Monoclinic Fr2TlInI3Br from first principles

Fr2TlInI3Br was derived from FrTlBr2 (R-3m; itself a constructed crystal) by replacing 75% of the Br by I in an ordered pattern, then replacing 50% of the Tl by In in an ordered pattern.

Method
The geometry is from PBEsol (our DFT code, 480 eV cutoff) under symmetry constraints. Single-point runs followed with the hybrid HSE06 (our DFT code) and mTASK (VASP).

Computing times, on virtual CPUs of a shared AMD EPYC server
Method | k-points | One run
PBEsol (our DFT code) | 5×3×3 | 73 s on 1 CPU
mTASK (VASP) | 5×3×3 | not given
HSE06 (our DFT code) | 3×2×2 | 88 s on 2 CPUs
DD-r2SCANH (VASP) | 3×2×2 | not given
One run is the wall time to compute the 8-atom cell from scratch, at fixed geometry with those k-points, plus any analysis of its bands, orbitals and charges, which differs between methods. One run of DD-r2SCANH (VASP) leaves out the run for its permittivity.

Spin-orbit coupling is left out of the properties listed below, though the crystal holds I and Tl. The formation energy's elemental references include the Br2 molecule and the I2 molecule. mTASK is a more strongly nonlocal form of the meta-GGA TASK, made for the gaps of low-dimensional materials.

Structure
Monoclinic, Pm (No. 6), with a = 8.804 Å, b = 5.079 Å, c = 8.890 Å, β = 109.3°
I 1a (0.761, 0, 0.283), 1b (0.263, 1/2, 0.288), 1a (0.235, 0, 0.712)
Br 1b (0.744, 1/2, 0.725)
In 1b (0.992, 1/2, 0.505)
Tl 1a (0.511, 0, 0.510)
Fr 1a (0.990, 0, 0.988), 1b (0.503, 1/2, 0.991)

Properties
Property | Method and value
Band gap (eV) | PBEsol gives 2.18, HSE06 gives 2.94, mTASK gives 4.31
Formation energy (eV/atom) | PBEsol gives −1.149
Volume per atom (Å³) | PBEsol gives 46.91
Harmonic-mean electron mass (m_e) | PBEsol gives 0.401, mTASK gives 0.584
Mean electronic permittivity | PBEsol gives 4.16

In PBEsol the gap is indirect; the valence edge is mainly I p and In s; the conduction edge is mainly In p and Tl p. r2SCAN in our DFT code has no result, as its relaxation didn't settle in 14 steps. r2SCAN in the program VASP has no result, as its relaxation didn't settle in 14 steps.

Stability
At 0 K, PBEsol finds a vibration that is very soft or unstable.